Relaxed structures from a DFT study of interstitial He at the I1 stacking fault on (0001) in InN (P63mc)

They can include metastable forms and reference structures, such as a clean host or a free molecule. Learned potentials proposed many of the starting structures, and made any amorphous part.

A guest at one site (HeIn108N108), relaxed in r2SCAN:
217
Lattice="10.6427 -6.1446 0 0 12.2892 0 -1.7738 1.0241 25.7689" pbc="T T T"
N 5.322 -3.071 2.162
N 8.87 -3.072 2.162
N 0.001 0.001 2.161
N 3.548 0.001 2.161
N 7.096 0.001 2.162
N 1.774 3.073 2.161
N 5.322 3.073 2.162
N 8.87 3.073 2.162
N 0.001 6.146 2.162
N 3.548 6.145 2.162
N 7.096 6.145 2.162
N 1.774 9.218 2.162
In 7.096 -4.096 2.853
In 1.775 -1.023 2.853
In 5.322 -1.023 2.853
In 8.87 -1.023 2.853
In 0.001 2.049 2.853
In 3.548 2.049 2.853
In 7.096 2.049 2.852
In 1.774 5.121 2.853
In 5.322 5.121 2.853
In 8.87 5.122 2.853
In 0.001 8.194 2.853
In 3.548 8.194 2.852
N 7.096 -4.096 5.022
N 1.775 -1.022 5.022
N 5.322 -1.023 5.023
N 8.87 -1.023 5.022
N 0.001 2.049 5.022
N 3.548 2.049 5.022
N 7.096 2.049 5.022
N 1.774 5.121 5.022
N 5.322 5.121 5.023
N 8.87 5.122 5.022
N 0.001 8.194 5.023
N 3.548 8.194 5.022
In 5.322 -3.072 5.713
In 8.87 -3.072 5.714
In 0.001 0.002 5.714
In 3.548 0.001 5.715
In 7.097 0.001 5.713
In 1.774 3.073 5.714
In 5.322 3.073 5.713
In 8.869 3.074 5.713
In 0.001 6.146 5.715
In 3.548 6.146 5.713
In 7.096 6.146 5.715
In 1.775 9.218 5.713
N 5.323 -3.073 7.882
N 8.871 -3.072 7.883
N 0.001 0.002 7.883
N 3.549 0.001 7.885
N 7.098 0.001 7.882
N 1.774 3.073 7.883
N 5.322 3.072 7.882
N 8.868 3.075 7.882
N 0.001 6.146 7.885
N 3.547 6.146 7.882
N 7.095 6.145 7.885
N 1.776 9.219 7.882
In 7.097 -4.095 8.575
In 1.774 -1.022 8.575
In 5.325 -1.025 8.571
In 8.87 -1.024 8.575
In 0.001 2.049 8.579
In 3.547 2.05 8.575
In 7.096 2.049 8.575
In 1.774 5.12 8.575
In 5.32 5.12 8.571
In 8.871 5.122 8.575
In 0.001 8.197 8.571
In 3.548 8.194 8.575
N 7.099 -4.096 10.745
N 1.775 -1.02 10.744
N 5.33 -1.027 10.74
N 8.872 -1.024 10.744
N 0.001 2.049 10.746
N 3.546 2.048 10.744
N 7.096 2.049 10.745
N 1.773 5.12 10.744
N 5.315 5.117 10.74
N 8.87 5.124 10.744
N 0.001 8.203 10.74
N 3.549 8.194 10.745
In 5.325 -3.074 11.439
In 8.871 -3.072 11.447
In 0.001 0.003 11.447
In 3.556 -0.003 11.425
In 7.1 0 11.439
In 1.773 3.073 11.447
In 5.32 3.071 11.439
In 8.869 3.077 11.439
In 3.545 6.145 11.439
In 7.088 6.141 11.425
In 0.001 6.155 11.425
In 1.776 9.221 11.439
N 8.877 -3.076 13.624
N 0.001 0.01 13.624
N 3.579 -0.017 13.599
N 7.105 -0.001 13.615
N 1.767 3.069 13.624
N 5.316 3.067 13.615
N 8.867 3.082 13.615
N 3.539 6.143 13.615
N 7.065 6.128 13.599
N 0.001 6.182 13.599
N 1.777 9.227 13.615
N 5.328 9.211 13.615
In 7.102 -2.051 14.313
In 1.822 0.998 14.294
In 5.335 1.021 14.317
In 8.866 1.038 14.317
In 3.542 4.094 14.313
In 7.086 4.088 14.317
In 0.001 4.152 14.294
In 8.822 7.142 14.294
In 1.777 7.183 14.317
In 5.309 7.166 14.317
In 0.001 10.249 14.313
In 3.558 10.233 14.317
He 0 2.049 15.37
N 3.553 -2.05 16.485
N 7.093 -2.046 16.484
N 1.798 1.011 16.484
N 5.327 1.022 16.485
N 8.869 1.031 16.485
N 0 4.125 16.484
N 3.551 4.099 16.484
N 7.091 4.094 16.485
N 1.775 7.175 16.485
N 5.317 7.167 16.485
N 8.845 7.156 16.484
N 0.001 10.239 16.483
In 8.865 -3.069 17.175
In 3.557 -0.004 17.186
In 7.1 0.001 17.178
In 1.779 3.076 17.175
In 5.32 3.07 17.178
In 8.867 3.076 17.178
In 3.544 6.146 17.178
In 7.087 6.14 17.186
In 0.001 6.156 17.186
In 1.777 9.221 17.178
In 5.324 9.214 17.179
In 0 12.285 17.175
N 5.323 -3.073 19.348
N 8.869 -3.072 19.344
N 0 0.001 19.344
N 7.098 0.001 19.348
N 1.774 3.073 19.344
N 5.321 3.072 19.348
N 8.869 3.075 19.348
N 3.546 6.145 19.348
N 1.775 9.219 19.348
N 3.552 -0.001 19.355
N 7.091 6.143 19.355
N 0.001 6.15 19.355
In 8.868 -5.12 20.036
In 3.55 -2.049 20.043
In 7.096 -2.048 20.039
In 1.775 1.024 20.036
In 5.324 1.024 20.042
In 8.869 1.027 20.043
In 0 4.098 20.036
In 3.547 4.097 20.039
In 7.094 4.095 20.043
In 1.775 7.172 20.042
In 5.319 7.169 20.043
In 0.001 10.242 20.039
N 8.869 -5.12 22.206
N 3.548 -2.048 22.211
N 7.096 -2.048 22.209
N 1.774 1.025 22.206
N 5.323 1.025 22.211
N 8.869 1.026 22.211
N 0 4.097 22.206
N 3.548 4.097 22.208
N 7.095 4.096 22.211
N 1.775 7.17 22.211
N 5.321 7.169 22.211
N 0 10.242 22.208
In 5.322 -3.072 22.902
In 8.87 -3.072 22.899
In 0.001 0.002 22.899
In 3.548 0.001 22.899
In 7.096 0 22.902
In 1.774 3.073 22.899
In 5.321 3.073 22.902
In 8.87 3.074 22.902
In 0.001 6.145 22.899
In 3.548 6.145 22.902
In 7.096 6.146 22.9
In 1.774 9.218 22.902
N 5.322 -3.071 25.071
N 8.87 -3.072 25.068
N 0.001 0.001 25.068
N 3.548 0.001 25.069
N 7.096 0.001 25.071
N 1.774 3.073 25.068
N 5.322 3.073 25.071
N 8.87 3.073 25.071
N 0.001 6.145 25.069
N 3.548 6.145 25.071
N 7.096 6.146 25.069
N 1.774 9.218 25.071
In 3.548 -2.047 25.761
In 7.096 -2.048 25.762
In -1.773 1.025 25.761
In 1.774 1.025 25.761
In 5.322 1.025 25.761
In 0.001 4.097 25.76
In 3.547 4.097 25.762
In 7.096 4.098 25.761
In -1.773 7.17 25.761
In 1.774 7.169 25.761
In 5.322 7.169 25.761
In 0 10.243 25.762

A guest at one site (HeIn108N108), relaxed in r2SCAN:
217
Lattice="10.6427 -6.1446 0 0 12.2892 0 -1.7738 1.0241 25.7689" pbc="T T T"
N 5.321 -3.072 2.159
N 8.869 -3.073 2.16
N -0.001 0 2.16
N 3.547 0 2.16
N 7.094 -0.001 2.159
N 1.773 3.072 2.16
N 5.319 3.072 2.159
N 8.868 3.073 2.16
N 0 6.144 2.16
N 3.546 6.144 2.16
N 7.095 6.144 2.16
N 1.773 9.218 2.159
In 7.095 -4.096 2.849
In 8.868 -1.025 2.849
In 7.094 2.048 2.849
In 5.321 5.12 2.849
In 0 8.193 2.849
In 3.547 8.193 2.848
In 1.773 -1.023 2.852
In 5.32 -1.024 2.851
In 0 2.048 2.853
In 3.546 2.048 2.852
In 1.773 5.12 2.852
In 8.869 5.121 2.852
N 7.096 -4.096 5.017
N 1.773 -1.023 5.022
N 5.321 -1.024 5.021
N 8.869 -1.025 5.017
N 0.001 2.048 5.022
N 3.546 2.048 5.022
N 7.094 2.048 5.017
N 1.773 5.12 5.022
N 5.32 5.12 5.017
N 8.869 5.121 5.022
N 0 8.194 5.017
N 3.547 8.194 5.017
In 8.869 -3.072 5.711
In 0 0 5.716
In 3.547 0 5.715
In 7.097 0.001 5.707
In 1.773 3.072 5.716
In 5.321 3.072 5.711
In 8.868 3.071 5.707
In -0.002 6.146 5.707
In 3.549 6.146 5.707
In 7.093 6.145 5.707
In 1.773 9.217 5.711
In 5.322 9.215 5.707
N 8.869 -3.071 7.878
N 3.55 -0.001 7.886
N 7.101 0.001 7.876
N 1.774 3.076 7.886
N 5.322 3.073 7.878
N 8.867 3.068 7.876
N -0.003 6.15 7.876
N 7.09 6.146 7.876
N 3.551 6.15 7.876
N 1.774 9.217 7.878
N 5.324 9.213 7.876
N -0.003 12.288 7.886
In 7.098 -4.098 8.572
In 1.774 -1.025 8.58
In 5.331 -1.029 8.556
In 8.872 -1.024 8.572
In 3.55 2.05 8.58
In 7.093 2.047 8.572
In -0.001 2.05 8.58
In 1.774 5.132 8.556
In 5.319 5.12 8.572
In 8.86 5.116 8.556
In 0 8.197 8.572
In 3.548 8.197 8.572
N 7.104 -4.102 10.741
N 1.775 -1.017 10.745
N 5.362 -1.046 10.726
N 8.88 -1.025 10.741
N 0.006 2.047 10.745
N 3.544 2.047 10.745
N 7.089 2.042 10.741
N 5.312 5.119 10.741
N 8.83 5.099 10.726
N 1.775 5.168 10.726
N -0.002 8.205 10.741
N 3.551 8.205 10.741
In 8.878 -3.076 11.438
In 3.609 -0.033 11.412
In 7.113 -0.002 11.442
In 1.775 3.144 11.412
In 5.314 3.069 11.438
In 8.859 3.061 11.441
In 7.079 6.143 11.442
In -0.005 6.163 11.442
In 3.554 6.163 11.442
In 1.775 9.228 11.438
In 5.334 9.205 11.442
In -0.059 12.256 11.412
He 1.775 1.026 12.166
N 5.324 -3.071 13.616
N 8.872 -3.071 13.616
N 0.005 0.005 13.613
N 3.544 0.004 13.613
N 7.097 0.001 13.616
N 1.775 3.069 13.613
N 5.321 3.073 13.616
N 8.869 3.074 13.616
N 0.001 6.148 13.616
N 3.549 6.148 13.616
N 7.095 6.146 13.616
N 1.775 9.221 13.616
In 8.875 -5.123 14.312
In 3.55 -2.04 14.312
In 7.099 -2.048 14.314
In 5.318 1.021 14.313
In 8.87 1.026 14.316
In 0.007 4.096 14.312
In 3.542 4.096 14.313
In 7.093 4.096 14.314
In 1.775 7.174 14.314
In 5.322 7.171 14.316
In -0.001 10.249 14.312
In 1.775 1.026 14.397
N 8.87 -5.119 16.485
N 3.548 -2.047 16.485
N 7.096 -2.047 16.484
N 1.775 1.026 16.54
N 5.322 1.026 16.485
N 8.87 1.026 16.485
N 0.001 4.098 16.485
N 3.548 4.098 16.485
N 7.096 4.098 16.484
N 1.774 7.17 16.484
N 5.322 7.17 16.485
N 0.001 10.243 16.485
In 5.322 -3.071 17.176
In 8.87 -3.071 17.176
In 3.56 -0.005 17.193
In 7.096 0.001 17.176
In 1.775 3.088 17.193
In 5.322 3.074 17.176
In 8.869 3.074 17.176
In 0.001 6.147 17.176
In 3.548 6.147 17.176
In 7.095 6.146 17.176
In 1.775 9.219 17.176
In -0.011 12.284 17.193
N 5.322 -3.071 19.346
N 8.869 -3.071 19.346
N 7.096 0.001 19.346
N 5.322 3.073 19.346
N 8.869 3.073 19.346
N 0 6.146 19.346
N 3.548 6.146 19.346
N 7.095 6.146 19.346
N 1.774 9.218 19.346
N 3.551 -0.001 19.358
N 1.774 3.077 19.358
N -0.003 12.289 19.358
In 8.866 -5.118 20.042
In 7.095 -2.047 20.038
In 1.774 1.025 20.039
In 5.325 1.027 20.042
In 8.869 1.025 20.037
In -0.003 4.099 20.042
In 3.551 4.099 20.042
In 7.096 4.098 20.038
In 1.774 7.169 20.038
In 5.322 7.17 20.037
In 0 10.239 20.042
In 3.548 10.238 20.042
N 8.868 -5.119 22.21
N 3.547 -2.049 22.21
N 7.095 -2.048 22.207
N 1.773 1.025 22.209
N 5.322 1.025 22.21
N 8.869 1.024 22.207
N -0.001 4.097 22.21
N 3.548 4.097 22.21
N 7.095 4.097 22.207
N 1.773 7.169 22.207
N 5.321 7.169 22.207
N 0 10.24 22.21
In 5.322 -3.072 22.9
In 8.868 -3.071 22.901
In 0 0.001 22.899
In 3.547 0 22.899
In 7.096 0 22.9
In 1.773 3.073 22.899
In 5.322 3.073 22.901
In 8.868 3.072 22.9
In 0 6.146 22.9
In 3.547 6.146 22.9
In 7.094 6.145 22.9
In 1.774 9.216 22.901
N 5.321 -3.072 25.069
N 8.869 -3.072 25.069
N -0.001 0.001 25.068
N 3.547 0 25.068
N 7.095 0 25.069
N 1.773 3.072 25.068
N 5.321 3.073 25.069
N 8.868 3.072 25.069
N -0.001 6.145 25.068
N 3.547 6.145 25.069
N 7.095 6.145 25.068
N 1.773 9.217 25.069
In 8.868 -5.121 25.76
In 3.547 -2.048 25.759
In 7.095 -2.048 25.76
In 1.773 1.024 25.76
In 5.321 1.024 25.759
In 0 4.096 25.76
In 3.546 4.096 25.759
In 7.095 4.097 25.76
In -1.774 7.169 25.76
In 1.773 7.169 25.76
In 5.321 7.168 25.76
In -0.001 10.242 25.759

A guest at one site (HeIn108N108), relaxed in r2SCAN:
217
Lattice="10.6427 -6.1446 0 0 12.2892 0 -1.7738 1.0241 25.7689" pbc="T T T"
N 5.321 -3.072 2.159
N 8.869 -3.072 2.16
N 0 0 2.16
N 3.548 0 2.158
N 7.095 0.001 2.159
N 1.774 3.073 2.159
N 5.322 3.073 2.159
N 8.869 3.072 2.159
N 0 6.146 2.159
N 3.548 6.145 2.159
N 7.095 6.145 2.159
N 1.774 9.217 2.159
In 7.095 -4.096 2.849
In 1.775 -1.024 2.849
In 8.869 -1.023 2.849
In 3.549 2.048 2.849
In 1.774 5.122 2.849
In 8.869 5.121 2.849
In 5.322 -1.024 2.85
In 0 2.049 2.85
In 7.095 2.049 2.851
In 5.321 5.121 2.85
In 0 8.194 2.85
In 3.548 8.193 2.851
N 7.094 -4.097 5.018
N 1.776 -1.025 5.018
N 5.322 -1.024 5.019
N 8.869 -1.021 5.018
N 0 2.049 5.019
N 3.55 2.048 5.018
N 7.095 2.049 5.019
N 1.774 5.123 5.018
N 5.321 5.121 5.019
N 8.868 5.12 5.018
N 0 8.194 5.019
N 3.548 8.193 5.019
In 5.321 -3.071 5.711
In 8.867 -3.07 5.706
In 3.548 0 5.71
In 7.095 0.001 5.711
In 1.776 3.074 5.706
In 5.322 3.073 5.711
In 8.869 3.072 5.711
In 0 6.146 5.71
In 3.548 6.146 5.711
In 7.095 6.145 5.71
In 1.774 9.217 5.711
In 0 12.287 5.706
N 5.32 -3.071 7.88
N 8.864 -3.069 7.872
N 3.548 0.001 7.88
N 7.094 0.002 7.88
N 1.779 3.076 7.872
N 5.323 3.074 7.88
N 8.869 3.071 7.88
N 0 6.146 7.88
N 3.549 6.146 7.88
N 7.095 6.145 7.88
N 1.774 9.216 7.88
N 0 12.284 7.872
In 0 2.049 8.55
In 7.094 -4.096 8.569
In 1.775 -1.024 8.569
In 5.322 -1.023 8.574
In 8.869 -1.022 8.569
In 3.549 2.049 8.569
In 7.096 2.049 8.574
In 1.775 5.122 8.569
In 5.322 5.121 8.574
In 8.869 5.12 8.569
In 0 8.193 8.574
In 3.548 8.193 8.574
N 5.322 -1.023 10.743
N 8.867 -1.016 10.739
N 0.001 2.05 10.697
N 3.556 2.048 10.74
N 7.096 2.049 10.742
N 1.777 5.128 10.74
N 5.323 5.122 10.743
N 8.865 5.116 10.739
N 0.001 8.193 10.743
N 3.548 8.194 10.742
N 7.089 8.193 10.739
N 1.779 11.261 10.74
In 5.318 -3.07 11.441
In 8.855 -3.063 11.426
In 3.548 0.001 11.439
In 7.093 0.004 11.441
In 1.79 3.082 11.427
In 5.326 3.075 11.441
In 8.869 3.07 11.441
In 0.001 6.146 11.439
In 3.552 6.148 11.441
In 7.096 6.146 11.439
In 1.775 9.214 11.441
In 0.001 12.274 11.426
He 0.001 2.05 12.903
N 5.314 -3.069 13.616
N 8.836 -3.051 13.63
N 3.554 -0.002 13.615
N 7.09 0.007 13.616
N 1.808 3.093 13.631
N 5.33 3.076 13.616
N 8.867 3.066 13.616
N 7.09 6.142 13.615
N 0.001 6.153 13.615
N 3.554 6.152 13.616
N 1.777 9.21 13.616
N 0.001 12.252 13.631
In 7.078 -2.037 14.322
In 1.791 1.016 14.329
In 5.322 1.031 14.317
In 8.865 1.023 14.316
In 0 4.116 14.329
In 3.566 4.108 14.322
In 7.101 4.095 14.317
In 1.779 7.167 14.317
In 5.322 7.175 14.316
In 8.853 7.161 14.329
In 0.001 10.222 14.322
In 3.543 10.239 14.316
N 8.868 -5.12 16.493
N 3.546 -2.047 16.486
N 7.09 -2.044 16.492
N 1.776 1.024 16.494
N 5.321 1.027 16.486
N 8.869 1.024 16.486
N 0.001 4.1 16.493
N 3.554 4.101 16.493
N 7.098 4.098 16.486
N 1.775 7.168 16.486
N 5.323 7.171 16.486
N 0.001 10.235 16.492
In 5.32 -3.071 17.181
In 8.866 -3.069 17.177
In 3.551 -0.001 17.182
In 7.094 0.003 17.181
In 1.778 3.076 17.177
In 5.325 3.074 17.181
In 8.869 3.071 17.181
In 0.001 6.149 17.182
In 3.55 6.148 17.181
In 7.093 6.144 17.182
In 1.775 9.216 17.181
In 0.001 12.286 17.177
N 5.321 -3.072 19.35
N 8.869 -3.071 19.346
N 0.001 0 19.346
N 7.096 0.002 19.35
N 1.775 3.074 19.346
N 8.869 3.073 19.35
N 1.775 9.217 19.35
N 3.549 0 19.35
N 5.323 3.073 19.35
N 0.001 6.146 19.35
N 3.548 6.146 19.35
N 7.095 6.145 19.35
In 8.87 -5.119 20.038
In 3.548 -2.048 20.042
In 7.096 -2.047 20.039
In 1.774 1.025 20.037
In 5.322 1.025 20.042
In 8.869 1.025 20.042
In 0 4.097 20.037
In 3.548 4.097 20.039
In 7.096 4.097 20.042
In 1.775 7.17 20.042
In 5.322 7.17 20.042
In 0.001 10.242 20.039
N 8.869 -5.12 22.207
N 3.548 -2.048 22.21
N 7.095 -2.047 22.208
N 1.774 1.025 22.207
N 5.322 1.025 22.21
N 8.869 1.025 22.21
N 0 4.097 22.207
N 3.548 4.097 22.208
N 7.096 4.097 22.21
N 1.774 7.169 22.21
N 5.322 7.17 22.21
N 0 10.242 22.208
In 5.322 -3.071 22.9
In 8.87 -3.072 22.899
In 0 0.001 22.898
In 3.547 0.001 22.899
In 7.095 0 22.9
In 1.774 3.073 22.898
In 5.322 3.073 22.9
In 8.87 3.073 22.9
In 0 6.145 22.9
In 3.548 6.145 22.9
In 7.096 6.146 22.9
In 1.774 9.218 22.9
N 5.322 -3.071 25.069
N 8.869 -3.072 25.068
N 0 0.001 25.068
N 3.548 0.001 25.068
N 7.095 0.001 25.069
N 1.774 3.073 25.068
N 5.322 3.073 25.068
N 8.869 3.073 25.068
N 0 6.145 25.068
N 3.548 6.145 25.068
N 7.096 6.145 25.069
N 1.774 9.218 25.069
In 3.548 -2.047 25.759
In 7.096 -2.048 25.76
In -1.773 1.025 25.759
In 1.774 1.025 25.759
In 5.321 1.025 25.759
In 0 4.097 25.759
In 3.548 4.097 25.759
In 7.096 4.097 25.759
In -1.773 7.169 25.759
In 1.774 7.169 25.759
In 5.322 7.169 25.759
In 0 10.242 25.759

A guest at one site (HeIn108N108), relaxed in r2SCAN:
217
Lattice="10.6427 -6.1446 0 0 12.2892 0 -1.7738 1.0241 25.7689" pbc="T T T"
He 1.774 1.024 1.049
N 5.327 -3.075 2.161
N 8.867 -3.071 2.16
N 3.573 -0.014 2.161
N 7.101 -0.002 2.161
N 1.774 3.101 2.161
N 5.325 3.074 2.16
N 8.865 3.069 2.161
N 7.091 6.142 2.161
N 0 6.15 2.161
N 3.549 6.15 2.161
N 1.774 9.213 2.16
N -0.023 12.275 2.161
In 5.332 -1.029 2.862
In 8.874 -1.024 2.855
In 7.094 2.045 2.855
In -0.004 2.051 2.851
In 3.553 2.051 2.851
In 1.775 5.131 2.863
In 5.318 5.121 2.855
In 8.861 5.115 2.862
In -0.002 8.196 2.855
In 3.551 8.196 2.855
In 7.098 8.189 2.855
In 1.775 11.259 2.852
N 7.097 -4.098 5.025
N 1.775 -1.024 5.021
N 5.326 -1.026 5.031
N 8.872 -1.024 5.025
N 0.001 2.048 5.021
N 3.548 2.048 5.021
N 7.095 2.047 5.025
N 1.775 5.126 5.031
N 5.32 5.121 5.025
N 8.865 5.118 5.031
N 0 8.195 5.025
N 3.549 8.195 5.025
In 5.324 -3.074 5.719
In 8.87 -3.073 5.716
In -0.001 -0.001 5.712
In 3.549 0 5.712
In 7.098 -0.001 5.719
In 1.774 3.074 5.712
In 5.322 3.072 5.716
In 8.868 3.071 5.719
In 0 6.147 5.719
In 3.549 6.147 5.719
In 7.094 6.144 5.719
In 1.774 9.217 5.716
N 5.322 -3.073 7.888
N 8.87 -3.072 7.885
N 0.001 0 7.883
N 3.548 0 7.883
N 7.096 0 7.888
N 1.774 3.072 7.883
N 5.322 3.072 7.885
N 8.869 3.072 7.888
N 0 6.145 7.888
N 3.549 6.145 7.888
N 7.095 6.145 7.888
N 1.774 9.217 7.885
In 7.096 -4.096 8.579
In 1.774 -1.023 8.576
In 5.322 -1.024 8.577
In 8.87 -1.024 8.579
In 0.001 2.048 8.576
In 3.548 2.048 8.576
In 7.095 2.048 8.579
In 1.774 5.12 8.576
In 5.322 5.12 8.579
In 8.87 5.121 8.576
In 0.001 8.194 8.579
In 3.548 8.193 8.579
N 7.096 -4.096 10.748
N 1.774 -1.024 10.745
N 5.322 -1.024 10.746
N 8.87 -1.024 10.748
N 0.001 2.048 10.745
N 3.548 2.048 10.745
N 7.095 2.049 10.748
N 1.774 5.121 10.746
N 5.322 5.121 10.748
N 8.87 5.121 10.746
N 0.001 8.193 10.748
N 3.548 8.193 10.748
In 5.322 -3.072 11.441
In 8.87 -3.072 11.441
In 0.001 0 11.44
In 3.548 0 11.44
In 7.095 0 11.441
In 1.774 3.072 11.44
In 5.321 3.072 11.441
In 8.869 3.073 11.441
In 0.001 6.145 11.441
In 3.548 6.145 11.441
In 7.096 6.145 11.441
In 1.774 9.218 11.441
N 5.322 -3.072 13.617
N 8.87 -3.072 13.617
N 0 0.001 13.616
N 3.548 0 13.616
N 7.095 0 13.617
N 1.774 3.072 13.616
N 5.321 3.072 13.617
N 8.869 3.073 13.617
N 0 6.145 13.616
N 3.548 6.145 13.617
N 7.096 6.145 13.616
N 1.774 9.218 13.617
In 8.869 -5.12 14.315
In 3.548 -2.048 14.314
In 7.096 -2.048 14.314
In 1.774 1.024 14.314
In 5.321 1.024 14.314
In 8.869 1.024 14.314
In 0 4.096 14.315
In 3.547 4.096 14.314
In 7.095 4.097 14.314
In 1.774 7.169 14.314
In 5.322 7.169 14.314
In 0 10.242 14.314
N 8.869 -5.12 16.484
N 3.548 -2.047 16.483
N 7.096 -2.049 16.482
N 1.774 1.024 16.483
N 5.321 1.024 16.483
N 8.87 1.024 16.483
N 0 4.096 16.484
N 3.546 4.096 16.482
N 7.095 4.097 16.483
N 1.773 7.169 16.483
N 5.322 7.168 16.483
N 0 10.243 16.482
In 5.322 -3.072 17.173
In 8.87 -3.072 17.176
In 0 0.001 17.176
In 3.547 0.001 17.175
In 7.096 0 17.173
In 1.773 3.072 17.176
In 5.321 3.073 17.173
In 8.87 3.073 17.173
In 0 6.144 17.175
In 3.548 6.144 17.173
In 7.096 6.145 17.175
In 1.774 9.218 17.173
N 5.323 -3.072 19.341
N 8.87 -3.073 19.346
N 0 0.001 19.346
N 3.547 0.001 19.345
N 7.096 -0.001 19.342
N 1.773 3.072 19.346
N 5.32 3.073 19.342
N 8.87 3.074 19.342
N 0 6.144 19.345
N 3.547 6.143 19.342
N 7.096 6.145 19.345
N 1.773 9.218 19.342
In 8.87 -5.12 20.04
In 3.548 -2.05 20.031
In 7.096 -2.048 20.036
In 1.773 1.025 20.04
In 5.323 1.025 20.031
In 8.868 1.026 20.031
In 0 4.096 20.04
In 3.547 4.096 20.036
In 7.095 4.095 20.031
In 1.775 7.17 20.031
In 5.32 7.169 20.031
In 0 10.242 20.036
N 7.097 -2.049 22.206
N 1.776 1.023 22.211
N 5.327 1.024 22.2
N 8.867 1.029 22.2
N 0 4.098 22.211
N 3.546 4.096 22.206
N 7.093 4.092 22.2
N 1.777 7.173 22.2
N 5.317 7.169 22.2
N 8.868 7.168 22.211
N 0 10.243 22.206
N 3.55 10.237 22.2
In 5.324 -3.074 22.896
In 8.869 -3.072 22.906
In 0.001 0 22.906
In 3.556 -0.004 22.883
In 7.098 0 22.896
In 1.774 3.072 22.906
In 5.32 3.07 22.896
In 8.868 3.075 22.896
In 3.545 6.144 22.896
In 7.087 6.14 22.883
In 0 6.154 22.883
In 1.775 9.22 22.896
N 8.877 -3.076 25.077
N 0.001 0.009 25.077
N 3.579 -0.018 25.051
N 7.105 -0.002 25.066
N 1.767 3.068 25.077
N 5.316 3.066 25.066
N 8.867 3.081 25.066
N 3.539 6.143 25.066
N 7.064 6.127 25.051
N 0 6.181 25.051
N 1.777 9.226 25.066
N 5.328 9.21 25.066
In 1.821 0.997 25.739
In 0 4.151 25.739
In 8.822 7.142 25.739
In 7.101 -2.051 25.758
In 5.334 1.021 25.762
In 8.866 1.037 25.762
In 3.542 4.093 25.758
In 7.086 4.087 25.762
In 1.777 7.182 25.762
In 5.309 7.165 25.762
In 0.001 10.247 25.758
In 3.558 10.232 25.762
